Relaxed structures from a DFT study of an O vacancy near the interface of amorphous HfO2 on amorphous Al2O3

They can include metastable forms and reference structures, such as a clean host or a free molecule. Learned potentials proposed many of the starting structures, and made any amorphous part.

A reaction's end (Al52H2Hf40O157), relaxed in r2SCAN:
251
Lattice="11 0 0 0 11 0 0 0 23.3476" pbc="T T T"
Al 3.316 7.166 0.018
O 0.765 4.52 0.15
Hf 0.058 6.558 0.245
Hf 1.204 9.505 0.342
Hf 4.706 2.301 0.441
O 2.43 0.171 0.538
O 9.683 3.082 0.511
O 3.763 5.458 0.53
O 7.126 7.264 0.627
Hf 8.181 1.844 0.81
Hf 4.523 9.994 0.975
Hf 8.075 8.948 1.095
O 1.753 7.608 1.17
O 10.062 8.232 1.155
O 4.431 7.832 1.327
O 8.605 10.983 1.478
O 7.491 4.978 1.586
O 0.999 1.94 1.681
Hf 5.369 5.824 1.842
O 6.322 9.831 1.804
O 4.413 1.158 2.014
O 5.074 3.763 1.954
O 10.2 5.646 2.018
Hf 0.077 3.771 2.147
O 0.891 9.857 2.357
O 7.067 1.766 2.614
O 3.448 9.936 2.661
Hf 2.354 0.725 2.761
O 1.654 4.405 3.04
Hf 2.901 7.997 3.071
Hf 10.67 8.329 3.15
O 8.448 9.033 3.174
Hf 8.438 5.261 3.333
O 3.911 6.279 3.318
Hf 7.384 10.896 3.377
O 9.547 3.477 3.528
O 6.601 6.458 3.489
Hf 5.288 2.629 3.655
O 1.186 7.172 3.704
O 3.479 1.83 4.141
O 9.424 6.959 4.184
O 7.084 3.963 4.338
O 1.261 0.851 4.446
O 8.969 0.552 4.485
O 4.504 4.224 4.605
Hf 2.603 5.154 4.594
Hf 7.461 7.926 4.732
O 6.35 9.739 4.725
Hf 8.389 2.503 5.045
O 3.209 8.505 4.969
O 10.777 9.148 4.983
O 6.45 1.542 5.13
Hf 10.769 0.102 5.487
O 1.895 3.512 5.566
Hf 5.721 5.538 5.631
O 7.748 6.036 5.744
O 5.755 7.569 5.863
Hf 4.64 9.27 6.022
O 4.166 0.246 6.068
Hf 2.629 1.629 6.107
O 10.055 5.086 6.118
O 1.333 6.047 6.051
Hf 10.53 7.183 6.09
O 10.284 2.085 6.177
O 8.574 8.598 6.224
O 3.814 5.852 6.469
O 1.41 0.021 6.838
O 8.091 3.174 6.898
O 4.337 2.808 6.988
Hf 0.626 4.127 7.008
Hf 5.645 1.23 7.162
O 0.93 8.196 7.326
O 9.897 10.612 7.406
O 7.727 0.812 7.467
O 6.269 5.006 7.519
Hf 8.42 5.106 7.48
Hf 2.573 6.936 7.633
Hf 7.92 9.826 7.584
O 5.874 10.107 7.681
O 1.592 2.44 7.836
O 9.594 6.925 7.856
O 3.696 8.675 7.852
Hf 9.413 1.79 8.075
O 10.058 3.802 8.408
O 1.468 5.364 8.42
Hf 0.64 9.928 8.37
O 3.842 0.788 8.64
Hf 4.889 4.028 8.635
O 5.987 2.32 8.898
O 4.093 5.89 9.332
O 10.97 0.812 9.361
O 8.395 9.242 9.379
Hf 4.267 9.944 9.413
O 8.367 5.481 9.526
Hf 2.199 1.656 9.608
O 3.168 3.526 9.693
O 2.112 10.347 9.735
Hf 9.428 7.322 9.867
O 0.01 8.657 9.926
O 8.815 2.177 9.969
O 5.772 8.447 10.026
O 2.276 7.281 10.085
Hf 2.131 5.214 10.286
O 5.857 10.94 10.399
O 0.753 3.759 10.544
Hf 9.55 4.039 10.509
O 5.7 3.978 10.695
Hf 5.62 1.883 10.86
Hf 4.483 7.173 10.873
O 10.528 6.028 10.991
Hf 7.236 9.59 11.07
O 3.722 1.509 11.232
O 3.637 9.021 11.24
Hf 10.173 0.817 11.281
Hf 1.521 8.896 11.394
O 8.345 7.839 11.487
O 1.273 1.43 11.564
O 8.23 0.265 11.766
O 8.239 4.434 12.037
Al 6.499 4.735 12.047
O 6.091 6.474 12.02
O 10.126 2.668 12.091
O 10.959 10.11 12.111
Al 0.827 3.151 12.221
Al 2.73 1.201 12.71
O 6.474 2.092 12.689
H 4.092 4.308 12.686
Al 10.727 6.268 12.76
O 1.071 7.46 12.821
H 4.413 3.655 12.887
Al 7.448 7.303 12.974
O 6.817 9.081 12.997
O 0.595 4.752 13.086
O 2.111 10.458 13.215
Al 8.124 1.335 13.325
O 2.159 2.859 13.375
Al 2.794 6.579 13.545
O 4.244 0.645 13.632
O 9.055 6.327 13.557
O 9.814 0.726 13.688
O 6.599 4.605 13.853
Al 0.32 10.666 13.884
Al 8.377 4.543 13.97
O 3.524 8.208 14.014
Al 5.622 1.548 14.184
O 8.633 2.808 14.296
Al 3.569 10.022 14.261
O 7.014 0.471 14.514
O 4.389 5.879 14.506
Al 1.507 4.092 14.667
O 6.743 7.303 14.745
Al 6.828 9.706 14.664
O 0.843 1.174 14.922
Al 10.215 2.107 14.927
O 1.958 5.837 15.034
Al 4.88 7.545 15.03
Al 5.402 4.613 15.126
O 10.808 9.62 15.212
O 5.176 9.506 15.306
O 5.236 2.8 15.391
O 10.828 3.801 15.351
O 8.217 9.174 15.621
O 8.423 5.194 15.801
O 3.075 10.823 15.776
Al 8.201 7.295 15.886
Al 2.187 1.348 16.041
O 2.403 3.199 15.977
O 9.974 7.069 16.211
O 9.635 1.203 16.331
Al 10.248 5.181 16.433
Al 9.318 10.403 16.357
Al 0.054 8.441 16.501
O 4.294 7.354 16.696
Al 2.293 6.261 16.775
O 5.856 4.889 16.881
Al 4.347 10.309 16.999
O 1.626 7.919 17.143
Al 5.513 2.4 17.163
O 5.309 0.727 17.347
Al 7.638 4.661 17.334
O 0.741 5.5 17.335
O 7.254 2.85 17.374
O 7.356 7.173 17.487
Al 8.511 1.646 17.576
O 10.348 9.685 17.636
O 8.014 10.968 17.619
O 2.495 1.558 17.748
Al 2.541 3.399 17.768
Al 5.612 7.628 17.818
O 9.604 4.385 17.945
O 3.201 5.179 17.883
O 5.52 9.342 18.038
O 2.96 10.076 18.198
O 4.414 3.17 18.418
Al 4.907 4.986 18.45
Al 2.125 8.655 18.676
Al 6.864 10.261 18.704
O 1.182 3.546 18.949
Al 0.174 5.047 19.016
O 9.143 2.056 19.141
O 7.628 5.133 19.073
Al 2.694 0.513 19.247
O 5.326 6.586 19.18
Al 10.701 10.376 19.234
Al 8.012 6.983 19.271
O 0.862 0.638 19.55
O 9.732 6.899 19.51
O 7.646 8.869 19.514
Al 8.833 3.848 19.59
O 0.695 8.993 19.677
O 3.073 7.925 19.94
O 1.127 6.261 19.954
O 6.714 0.441 20.101
Al 1.009 2.309 20.199
O 2.761 1.993 20.295
O 5.369 4.442 20.273
Al 3.988 3.215 20.384
O 9.461 10.782 20.396
Al 8.278 1.286 20.539
O 10.283 4.238 20.547
Al 0.015 7.564 20.456
O 3.795 10.652 20.536
Al 2.699 6.318 20.774
O 7.856 3.054 20.873
Al 5.731 6.099 20.986
O 7.275 6.986 21.011
O 2.995 4.54 21.119
Al 3.99 8.899 21.14
Al 7.256 8.726 21.224
Al 5.293 0.322 21.261
O 5.08 2.253 21.423
Al 6.396 3.502 21.647
O 5.672 9.385 21.556
O 4.333 6.977 21.72
O 0.492 2.42 21.913
Al 9.555 10.632 22.142
O 0.078 8.098 22.17
O 8.49 1.017 22.315
Al 10.388 3.878 22.35
O 6.393 5.109 22.423
O 1.948 6.358 22.423
O 8.4 9.314 22.446
O 9.452 5.549 22.724
O 3.123 8.976 22.779
Al 2.517 4.574 22.896
O 0.09 10.963 22.896
O 5.18 0.407 23.042
O 2.838 2.811 23.234
Al 1.361 1.561 23.286
O 6.636 2.735 23.302
Al 7.785 5.741 23.329

A reaction's end (Al52H2Hf40O157), relaxed in r2SCAN:
251
Lattice="11 0 0 0 11 0 0 0 23.3476" pbc="T T T"
Al 3.312 7.164 0.027
O 0.756 4.514 0.151
Hf 0.055 6.554 0.257
Hf 1.203 9.505 0.336
Hf 4.699 2.281 0.436
O 2.428 0.169 0.534
O 9.67 3.079 0.512
O 3.76 5.454 0.534
O 7.115 7.257 0.631
Hf 8.175 1.833 0.805
Hf 4.518 9.989 0.989
Hf 8.067 8.944 1.095
O 1.752 7.617 1.172
O 10.049 8.22 1.156
O 4.429 7.829 1.332
O 8.604 10.974 1.468
O 7.487 4.973 1.598
O 0.985 1.93 1.678
Hf 5.373 5.809 1.834
O 6.318 9.826 1.81
O 5.07 3.741 1.944
O 4.413 1.129 2.005
O 10.189 5.628 2.018
Hf 0.067 3.761 2.146
O 0.869 9.886 2.341
O 7.065 1.755 2.602
O 3.431 9.923 2.675
Hf 2.345 0.716 2.754
O 1.655 4.396 3.021
Hf 2.904 7.981 3.082
Hf 10.664 8.359 3.145
O 8.445 9.036 3.172
Hf 8.444 5.256 3.349
O 3.912 6.261 3.307
Hf 7.381 10.892 3.384
O 9.548 3.47 3.538
O 6.592 6.448 3.492
Hf 5.299 2.61 3.645
O 1.171 7.194 3.679
O 3.483 1.817 4.125
O 9.432 6.967 4.168
O 7.077 3.941 4.334
O 8.981 0.537 4.475
O 1.268 0.847 4.451
O 4.516 4.206 4.581
Hf 2.62 5.118 4.574
Hf 7.471 7.919 4.726
O 6.343 9.718 4.712
Hf 8.397 2.486 5.047
O 3.217 8.45 4.996
O 10.777 9.148 4.987
O 6.475 1.498 5.112
Hf 10.775 0.095 5.494
O 1.908 3.495 5.558
Hf 5.747 5.521 5.594
O 7.782 6.007 5.695
O 5.779 7.55 5.872
O 1.35 6.051 5.996
Hf 4.658 9.251 6.02
O 4.189 0.227 6.052
Hf 2.642 1.604 6.085
O 10.078 5.084 6.109
Hf 10.536 7.179 6.078
O 10.27 2.062 6.178
O 8.576 8.592 6.22
O 3.835 5.817 6.439
O 1.431 10.984 6.83
O 4.387 2.792 6.943
O 8.081 3.159 6.891
Hf 0.643 4.118 7.005
Hf 5.666 1.222 7.157
O 0.936 8.184 7.313
O 9.911 10.599 7.408
O 7.743 0.802 7.509
O 6.299 5.022 7.487
Hf 8.44 5.098 7.472
Hf 2.583 6.918 7.549
Hf 7.936 9.814 7.593
O 5.891 10.088 7.671
O 1.558 2.389 7.784
O 9.604 6.925 7.851
O 3.713 8.648 7.858
Hf 9.437 1.786 8.091
O 10.035 3.803 8.376
O 1.507 5.367 8.363
Hf 0.648 9.915 8.37
O 3.878 0.772 8.602
Hf 4.921 4.025 8.596
O 6.022 2.343 8.905
O 4.14 5.88 9.342
O 10.997 0.798 9.365
O 8.422 9.238 9.385
Hf 4.295 9.944 9.394
O 3.181 3.477 9.463
O 8.379 5.491 9.521
Hf 2.228 1.641 9.557
O 2.144 10.328 9.725
Hf 9.437 7.322 9.873
O 0.055 8.629 9.93
O 8.892 2.179 10.019
O 5.801 8.439 9.993
O 2.32 7.235 10.223
Hf 2.214 5.149 10.251
O 0.684 3.826 10.405
O 5.886 10.934 10.383
Hf 9.59 4.065 10.522
O 5.597 3.976 10.773
Hf 4.533 7.213 10.842
Hf 5.643 1.887 10.864
O 10.486 6.062 11.059
Hf 7.286 9.631 11.08
O 3.759 1.517 11.209
Hf 10.239 0.933 11.322
O 3.679 9.044 11.252
Hf 1.551 8.919 11.388
O 1.358 1.505 11.506
O 8.345 7.855 11.489
H 2.641 4.047 11.721
O 8.261 0.292 11.768
O 8.224 4.428 12.045
Al 6.493 4.744 12.046
O 6.087 6.487 12.026
O 10.296 2.788 12.127
Al 1.075 3.302 12.128
O 0.001 10.158 12.093
H 3.296 6.125 12.194
Al 2.763 1.219 12.704
O 6.476 2.086 12.699
Al 10.757 6.282 12.799
O 1.132 7.472 12.887
Al 7.456 7.318 12.969
O 6.826 9.094 12.997
O 0.754 4.841 13.115
O 2.124 10.491 13.229
Al 8.118 1.331 13.332
O 2.157 2.766 13.516
O 4.281 0.626 13.606
O 9.842 0.768 13.646
O 9.061 6.329 13.572
Al 2.675 6.667 13.726
O 6.548 4.592 13.847
Al 0.332 10.682 13.895
Al 8.347 4.539 13.962
O 3.514 8.229 14.037
Al 5.626 1.55 14.189
O 8.62 2.811 14.281
Al 3.582 10.05 14.27
O 7.021 0.474 14.529
O 4.327 5.872 14.469
Al 1.507 4.072 14.701
O 6.728 7.286 14.731
Al 6.823 9.711 14.667
Al 10.216 2.121 14.907
O 0.8 1.14 15.013
Al 4.883 7.539 15.03
Al 5.351 4.614 15.124
O 1.92 5.845 15.141
O 10.79 9.6 15.187
O 10.812 3.821 15.338
O 5.176 9.503 15.309
O 5.198 2.799 15.387
O 8.206 9.159 15.617
O 8.394 5.196 15.792
O 3.095 10.856 15.78
Al 8.192 7.276 15.876
O 2.383 3.225 16.043
Al 2.178 1.365 16.061
O 9.965 7.061 16.212
O 9.567 1.206 16.288
Al 9.298 10.404 16.35
Al 10.224 5.173 16.444
Al 0.038 8.442 16.497
O 4.311 7.337 16.692
O 5.817 4.884 16.878
Al 2.235 6.245 16.867
Al 4.344 10.317 17.01
Al 5.481 2.408 17.166
O 1.605 7.92 17.164
Al 7.611 4.657 17.327
O 5.302 0.733 17.357
O 7.221 2.849 17.368
O 0.689 5.498 17.391
O 7.351 7.159 17.481
Al 8.475 1.64 17.56
O 10.344 9.697 17.622
O 8.001 10.954 17.62
O 2.488 1.556 17.773
Al 2.521 3.395 17.824
Al 5.613 7.625 17.82
O 9.553 4.364 17.933
O 3.17 5.193 17.964
O 5.512 9.34 18.042
O 2.95 10.073 18.199
O 4.397 3.176 18.433
Al 4.896 4.99 18.471
Al 2.107 8.663 18.691
Al 6.861 10.244 18.712
O 1.142 3.542 18.978
O 9.117 2.039 19.127
Al 0.124 5.048 19.059
O 7.592 5.121 19.071
O 5.328 6.592 19.19
Al 10.684 10.374 19.229
Al 2.687 0.506 19.259
Al 7.999 6.963 19.272
O 9.723 6.862 19.51
O 7.647 8.849 19.511
O 0.854 0.624 19.563
Al 8.794 3.827 19.579
O 0.665 8.983 19.676
O 3.051 7.918 19.947
O 1.103 6.248 19.988
O 6.702 0.424 20.102
Al 0.995 2.293 20.212
O 2.748 1.99 20.305
O 5.35 4.444 20.291
Al 3.974 3.213 20.402
O 9.445 10.771 20.392
Al 8.263 1.273 20.533
Al 10.994 7.555 20.466
O 3.782 10.643 20.54
O 10.231 4.23 20.552
Al 2.684 6.309 20.785
O 7.821 3.034 20.857
Al 5.726 6.097 20.999
O 7.276 6.974 21.017
O 2.979 4.533 21.133
Al 3.983 8.886 21.144
Al 7.254 8.714 21.222
Al 5.285 0.306 21.261
O 5.067 2.243 21.43
O 5.667 9.371 21.54
Al 6.382 3.496 21.654
O 4.324 6.973 21.724
O 0.477 2.421 21.917
Al 9.549 10.626 22.14
O 0.069 8.095 22.176
O 8.486 1.013 22.308
Al 10.373 3.879 22.354
O 6.39 5.103 22.434
O 1.943 6.356 22.438
O 8.393 9.308 22.444
O 9.448 5.551 22.73
O 3.123 8.973 22.782
Al 2.509 4.569 22.909
O 0.089 10.961 22.883
O 5.181 0.387 23.039
O 2.829 2.804 23.24
Al 1.351 1.557 23.285
O 6.628 2.724 23.301
Al 7.784 5.734 23.341

A reaction's end (Al52H2Hf40O157), relaxed in r2SCAN:
251
Lattice="11 0 0 0 11 0 0 0 23.3476" pbc="T T T"
Al 3.309 7.155 0.019
O 0.753 4.51 0.142
Hf 0.047 6.547 0.249
Hf 1.192 9.493 0.327
Hf 4.693 2.282 0.433
O 2.418 0.161 0.524
O 9.671 3.072 0.505
O 3.755 5.444 0.525
O 7.108 7.248 0.627
Hf 8.166 1.834 0.81
Hf 4.505 9.986 0.978
O 10.03 8.207 1.148
Hf 8.053 8.936 1.083
O 1.739 7.6 1.167
O 4.417 7.818 1.332
O 8.589 10.971 1.47
O 7.478 4.959 1.59
O 0.98 1.929 1.666
Hf 5.357 5.808 1.845
O 6.305 9.82 1.798
O 5.058 3.738 1.948
O 4.406 1.122 1.998
O 10.179 5.619 2.01
Hf 0.051 3.752 2.135
O 0.854 9.866 2.33
O 7.056 1.752 2.614
Hf 2.332 0.707 2.74
O 3.414 9.912 2.662
O 1.645 4.398 3.008
Hf 2.873 7.974 3.08
Hf 10.63 8.355 3.141
O 8.424 9.022 3.168
Hf 8.431 5.254 3.339
O 3.883 6.258 3.311
Hf 7.361 10.876 3.377
O 9.534 3.46 3.526
O 6.588 6.436 3.484
Hf 5.285 2.607 3.65
O 1.133 7.191 3.698
O 3.461 1.822 4.108
O 9.411 6.959 4.169
O 7.069 3.942 4.341
O 1.247 0.816 4.425
O 8.954 0.52 4.48
O 4.513 4.221 4.582
Hf 2.605 5.079 4.559
Hf 7.452 7.905 4.733
O 6.316 9.7 4.7
Hf 8.382 2.477 5.037
O 3.208 8.447 4.982
O 10.757 9.137 4.991
O 6.446 1.512 5.129
Hf 10.756 0.088 5.49
O 1.856 3.47 5.523
Hf 5.763 5.493 5.639
O 7.774 6.002 5.713
O 5.716 7.505 5.851
O 1.435 6.04 6.022
Hf 4.639 9.255 6.009
O 4.153 0.218 6.053
Hf 2.614 1.599 6.065
O 10.117 5.109 6.115
Hf 10.606 7.175 6.068
O 10.278 2.049 6.159
O 8.529 8.611 6.22
O 3.912 5.548 6.725
O 1.416 0.003 6.822
O 4.284 2.761 6.872
O 8.133 3.181 6.872
Hf 0.671 4.135 7.018
Hf 5.621 1.225 7.184
O 0.946 8.189 7.32
O 9.909 10.607 7.416
O 7.715 0.833 7.515
O 6.357 4.998 7.539
Hf 8.47 5.112 7.48
Hf 7.93 9.84 7.593
Hf 2.61 6.931 7.675
O 5.881 10.101 7.662
O 1.611 2.429 7.814
O 9.616 6.951 7.832
O 3.72 8.682 7.849
Hf 9.428 1.792 8.063
O 10.081 3.801 8.389
Hf 4.706 4.154 8.387
O 1.464 5.362 8.416
Hf 0.688 9.919 8.366
O 3.871 0.788 8.648
O 5.899 2.475 8.809
O 4.021 6.005 9.301
O 10.999 0.819 9.354
O 8.416 9.242 9.377
Hf 4.299 9.927 9.419
O 8.431 5.502 9.536
Hf 2.22 1.696 9.608
O 3.192 3.561 9.665
O 2.142 10.349 9.769
Hf 9.466 7.339 9.856
O 0.039 8.681 9.937
O 8.842 2.197 9.965
O 5.813 8.477 10.017
Hf 2.11 5.295 10.322
O 5.879 0.002 10.387
O 0.774 3.749 10.527
Hf 9.596 4.04 10.497
Hf 5.566 2.012 10.761
O 5.652 4.079 10.764
Hf 4.617 7.112 10.886
O 10.623 6.052 10.976
Hf 7.26 9.637 11.059
O 3.709 1.536 11.225
O 3.623 8.884 11.188
Hf 10.206 0.829 11.268
Hf 1.521 8.933 11.392
O 8.421 7.888 11.494
O 1.284 1.433 11.571
O 8.281 0.269 11.751
O 8.312 4.463 12.047
Al 6.582 4.764 12.04
O 3.18 6.025 11.974
O 6.2 6.511 12.041
O 10.152 2.676 12.097
O 10.971 10.118 12.126
Al 0.852 3.16 12.208
O 6.497 2.093 12.603
Al 2.741 1.196 12.702
Al 10.763 6.284 12.753
H 4.612 3.72 12.89
O 1.115 7.474 12.858
Al 7.532 7.355 12.981
O 6.851 9.109 12.99
H 3.927 3.564 13.138
O 0.658 4.775 13.07
O 2.132 10.464 13.217
Al 8.134 1.357 13.286
O 2.173 2.865 13.38
O 4.255 0.66 13.618
O 9.105 6.351 13.563
Al 2.741 6.648 13.626
O 9.816 0.732 13.697
O 6.62 4.607 13.844
Al 0.326 10.68 13.889
Al 8.403 4.557 13.979
O 3.555 8.226 13.986
Al 5.635 1.596 14.109
O 8.636 2.818 14.286
Al 3.597 10.044 14.261
O 7.014 0.512 14.482
O 4.384 5.894 14.457
Al 6.84 9.753 14.65
Al 1.502 4.098 14.673
O 6.769 7.308 14.734
O 0.851 1.19 14.915
Al 10.212 2.114 14.917
Al 4.912 7.55 15.007
Al 5.395 4.62 15.095
O 1.955 5.846 15.059
O 10.822 9.632 15.218
O 10.821 3.822 15.332
O 5.192 9.517 15.291
O 5.247 2.801 15.376
O 8.222 9.199 15.61
O 8.432 5.204 15.796
O 3.091 10.837 15.773
Al 8.204 7.322 15.892
Al 2.193 1.357 16.036
O 2.404 3.211 15.976
O 9.972 7.086 16.221
O 9.649 1.22 16.335
Al 10.244 5.194 16.436
Al 9.326 10.421 16.354
Al 0.055 8.454 16.51
O 4.3 7.352 16.666
Al 2.29 6.268 16.8
O 5.85 4.902 16.857
Al 4.348 10.318 17.003
Al 5.517 2.394 17.144
O 1.626 7.926 17.149
Al 7.628 4.668 17.318
O 0.737 5.506 17.339
O 5.323 0.722 17.378
O 7.253 2.859 17.361
O 7.352 7.182 17.479
Al 8.514 1.659 17.57
O 10.345 9.695 17.638
O 8.014 10.982 17.607
O 2.498 1.562 17.741
Al 2.546 3.401 17.771
Al 5.604 7.625 17.805
O 9.603 4.388 17.942
O 3.199 5.184 17.893
O 5.511 9.338 18.027
O 2.954 10.08 18.191
O 4.419 3.172 18.399
Al 4.912 4.983 18.44
Al 2.118 8.664 18.684
Al 6.848 10.279 18.684
O 1.179 3.547 18.942
Al 0.168 5.045 19.017
O 9.136 2.062 19.139
O 7.618 5.137 19.057
Al 2.691 0.515 19.243
O 5.319 6.585 19.168
Al 10.694 10.381 19.237
Al 8.004 6.993 19.261
O 0.859 0.641 19.542
O 9.722 6.907 19.507
O 7.64 8.884 19.495
Al 8.822 3.854 19.584
O 0.687 8.996 19.682
O 3.066 7.923 19.938
O 1.118 6.261 19.954
O 6.706 0.444 20.095
Al 1.004 2.311 20.192
O 2.758 1.998 20.283
O 5.364 4.441 20.266
Al 3.986 3.217 20.38
O 9.454 10.788 20.396
Al 8.27 1.289 20.535
O 10.275 4.241 20.54
Al 0.007 7.563 20.458
O 3.782 10.649 20.533
Al 2.692 6.313 20.774
O 7.85 3.059 20.871
Al 5.727 6.099 20.979
O 7.264 6.994 20.991
O 2.987 4.535 21.115
Al 3.983 8.894 21.139
Al 7.249 8.733 21.202
Al 5.285 0.315 21.254
O 5.072 2.251 21.42
O 5.664 9.382 21.538
Al 6.389 3.498 21.647
O 4.326 6.97 21.715
O 0.479 2.417 21.901
Al 9.54 10.632 22.142
O 0.074 8.094 22.173
O 8.473 1.015 22.312
Al 10.375 3.874 22.343
O 6.394 5.107 22.413
O 1.94 6.35 22.422
O 8.387 9.31 22.436
O 9.44 5.542 22.721
O 3.118 8.966 22.777
Al 2.507 4.564 22.893
O 0.08 10.959 22.885
O 5.168 0.391 23.032
O 2.825 2.799 23.226
Al 1.345 1.55 23.273
O 6.623 2.727 23.301
Al 7.777 5.725 23.339
